Relaxed structures from a DFT study of Pd on Sc's site at the superlattice intrinsic stacking fault on (111) in Al3Sc (Pm-3m)

They can include metastable forms and reference structures, such as a clean host or a free molecule. Learned potentials proposed many of the starting structures, and made any amorphous part.

A guest at one site (Al90PdSc29), relaxed in r2SCAN:
120
Lattice="8.6692 -5.0052 0 0 10.0104 0 -2.8897 -1.6684 23.5511" pbc="T T T"
Sc 5.782 -3.343 1.209
Al 1.448 -0.834 1.213
Al 4.336 -0.841 1.206
Al 7.227 -0.841 1.206
Al 0 1.666 1.21
Sc 2.888 1.665 1.219
Al 5.782 1.661 1.2
Al 1.447 4.169 1.211
Al 4.338 4.171 1.19
Al 7.227 4.172 1.19
Sc 0.008 6.67 1.22
Al 2.896 6.673 1.208
Sc 5.782 3.34 3.545
Al 7.229 -4.17 3.572
Sc 2.892 -1.668 3.568
Al 5.782 -1.666 3.573
Al 1.445 0.835 3.576
Al 4.339 0.833 3.573
Al 7.225 0.834 3.573
Sc 0.002 3.339 3.568
Al 2.892 3.342 3.573
Al 1.45 5.839 3.577
Al 4.336 5.841 3.572
Al 0.002 8.348 3.573
Al 4.336 -2.496 5.933
Al 7.229 -2.497 5.933
Sc 0.002 0.005 5.949
Al 2.892 0.002 5.934
Sc 5.782 0.004 5.947
Al 1.445 2.508 5.934
Al 4.338 2.508 5.928
Al 7.226 2.508 5.931
Al 0.003 5.009 5.935
Sc 2.891 5.01 5.948
Al 5.782 5.009 5.93
Al 1.448 7.514 5.935
Sc 5.784 -3.328 8.296
Al 1.456 -0.83 8.286
Al 4.331 -0.83 8.288
Al 7.235 -0.829 8.287
Al 0.004 1.686 8.287
Sc 2.895 1.678 8.296
Al 5.785 1.685 8.286
Al 1.441 4.175 8.289
Al 4.346 4.177 8.287
Al 7.221 4.175 8.289
Sc 0.004 6.683 8.298
Al 2.894 6.69 8.287
Al 7.301 -4.202 10.635
Sc 2.894 -1.658 10.648
Al 5.78 -1.574 10.636
Al 1.384 0.808 10.64
Al 4.402 0.807 10.638
Al 7.154 0.805 10.636
Al 2.892 3.422 10.638
Al 1.52 5.807 10.636
Al 4.266 5.808 10.635
Al 0.004 8.437 10.635
Sc 0.002 3.349 10.651
Sc 5.784 3.348 10.65
Al 2.893 -3.401 12.979
Sc 5.783 -3.325 12.963
Al -1.371 -0.781 12.977
Al 1.38 -0.78 12.984
Al 4.403 -0.782 12.983
Al 0.005 1.597 12.983
Al 5.779 1.598 12.983
Sc 2.891 1.681 12.994
Al -1.515 4.225 12.979
Al 1.517 4.225 12.979
Al 4.266 4.224 12.981
Sc 0 6.687 12.963
Al 4.345 -4.154 15.32
Al 0.002 -1.666 15.328
Sc 2.89 -1.657 15.325
Al 5.778 -1.667 15.328
Al -1.45 0.854 15.327
Al 1.453 0.853 15.348
Al 2.891 3.346 15.341
Sc -0.003 3.353 15.31
Sc 5.784 3.353 15.311
Al -1.437 5.861 15.324
Al 1.437 5.855 15.322
Al 4.329 0.853 15.35
Al 5.77 -4.994 17.681
Al 1.441 -2.48 17.688
Al 4.343 -2.479 17.687
Sc -0.032 -0.008 17.656
Sc 5.818 -0.007 17.657
Al 2.892 0.061 17.748
Al -1.427 2.501 17.682
Al 1.484 2.507 17.731
Al 4.301 2.507 17.733
Al 0.016 5.016 17.681
Sc 2.893 5.053 17.653
Al -1.458 7.507 17.681
Al 2.895 -3.339 20.031
Sc 5.795 -3.337 20.042
Al 1.42 -0.86 20.028
Al 4.368 -0.86 20.029
Al -1.444 -0.829 20.038
Al 0.089 1.678 20.033
Al 5.698 1.675 20.035
Al 1.493 4.124 20.028
Al 4.293 4.126 20.028
Al -1.44 4.178 20.038
Sc -0.007 6.671 20.042
Pd 2.895 1.165 20.378
Al 2.896 3.297 22.322
Al 4.336 -4.186 22.39
Al 0.01 -1.672 22.398
Sc 2.893 -1.701 22.398
Al 5.776 -1.669 22.397
Al -1.429 0.841 22.391
Al 1.425 0.836 22.421
Al 4.364 0.839 22.421
Sc -0.024 3.358 22.402
Sc 5.812 3.359 22.403
Al -1.453 5.846 22.392
Al 1.453 5.821 22.389

A guest at one site (Al90PdSc29), relaxed in r2SCAN:
120
Lattice="8.6692 -5.0052 0 0 10.0104 0 -2.8897 -1.6684 23.5511" pbc="T T T"
Al 7.282 4.208 1.138
Sc 5.757 -3.309 1.218
Al 1.429 -0.794 1.16
Al 4.336 -0.817 1.207
Al 7.235 -0.848 1.207
Al 0.024 1.64 1.16
Sc 2.929 1.695 1.227
Al 5.802 1.683 1.203
Al 1.457 4.169 1.207
Al 4.355 4.189 1.203
Sc 0.01 6.646 1.218
Al 2.88 6.695 1.207
Al 7.238 -4.16 3.55
Sc 2.904 -1.658 3.576
Al 5.795 -1.655 3.57
Al 1.459 0.846 3.56
Al 4.348 0.843 3.577
Al 7.231 0.845 3.567
Sc 0.014 3.35 3.576
Al 2.9 3.349 3.577
Sc 5.791 3.347 3.564
Al 4.344 5.845 3.567
Al 1.46 5.851 3.57
Al 0.013 8.354 3.55
Al 4.342 -2.493 5.937
Al 7.234 -2.494 5.931
Sc 0.01 0.009 5.92
Al 2.901 0.01 5.934
Sc 5.79 0.008 5.944
Al 1.456 2.513 5.934
Al 4.35 2.515 5.934
Al 7.233 2.512 5.928
Al 0.009 5.013 5.937
Sc 2.899 5.016 5.944
Al 5.789 5.014 5.928
Al 1.454 7.518 5.931
Sc 5.788 -3.328 8.294
Al 1.46 -0.829 8.283
Al 4.335 -0.829 8.29
Al 7.241 -0.829 8.288
Al 0.008 1.685 8.283
Sc 2.901 1.678 8.298
Al 5.788 1.686 8.285
Al 1.446 4.174 8.29
Al 4.351 4.175 8.285
Al 7.224 4.175 8.282
Sc 0.009 6.682 8.294
Al 2.899 6.691 8.288
Al 7.299 -4.207 10.628
Al 5.783 -1.579 10.629
Al 1.376 0.798 10.63
Al 4.412 0.799 10.629
Al 7.158 0.8 10.629
Sc 5.785 3.344 10.647
Al 2.895 3.427 10.629
Al 1.521 5.803 10.629
Al 4.269 5.804 10.629
Al 0.003 8.43 10.628
Sc 2.893 -1.662 10.655
Sc 0.004 3.342 10.655
Al 2.892 -3.417 12.979
Sc 5.78 -3.33 12.954
Al -1.382 -0.794 12.983
Al 1.372 -0.79 12.98
Al 4.406 -0.787 12.977
Al -0.001 1.589 12.98
Al 5.78 1.599 12.982
Sc 2.888 1.671 12.955
Al -1.516 4.219 12.979
Al 1.519 4.215 12.977
Al 4.272 4.212 12.982
Sc 0.002 6.676 12.954
Al 4.34 -4.165 15.319
Al -0.006 -1.675 15.323
Sc 2.884 -1.668 15.317
Al 5.775 -1.677 15.317
Al -1.457 0.838 15.323
Al 1.447 0.839 15.32
Al 4.322 0.841 15.322
Sc -0.006 3.337 15.317
Al 2.886 3.328 15.322
Sc 5.775 3.338 15.346
Al -1.44 5.847 15.319
Al 1.432 5.846 15.317
Al 5.776 -5.003 17.697
Al 1.434 -2.499 17.681
Al 4.33 -2.504 17.676
Sc -0.009 -0.001 17.669
Al 2.88 0 17.68
Sc 5.775 -0.007 17.655
Al -1.451 2.497 17.681
Al 1.437 2.499 17.68
Al 4.324 2.5 17.686
Al -0.006 5.007 17.676
Sc 2.878 5.01 17.655
Al -1.448 7.509 17.697
Al 2.899 -3.345 20.047
Sc 5.78 -3.301 20.039
Al 4.327 -0.828 20.042
Al 5.789 1.643 20.004
Sc 2.858 1.654 20.039
Al -1.45 4.189 20.047
Al 1.443 4.167 20.042
Al 4.314 4.197 20.004
Sc 0.028 6.662 20.039
Al -1.486 -0.854 20.115
Al 1.423 -0.837 20.05
Al -0.016 1.656 20.05
Pd 5.353 3.095 22.015
Al 4.385 -4.239 22.407
Al -0.063 -1.655 22.416
Sc 2.895 -1.676 22.4
Al 5.785 -1.666 22.4
Al -1.468 0.779 22.416
Al 1.445 0.838 22.407
Al 4.329 0.806 22.41
Sc -0.007 3.351 22.4
Al 2.859 3.351 22.41
Al 1.446 5.848 22.4
Al -1.482 5.923 22.407
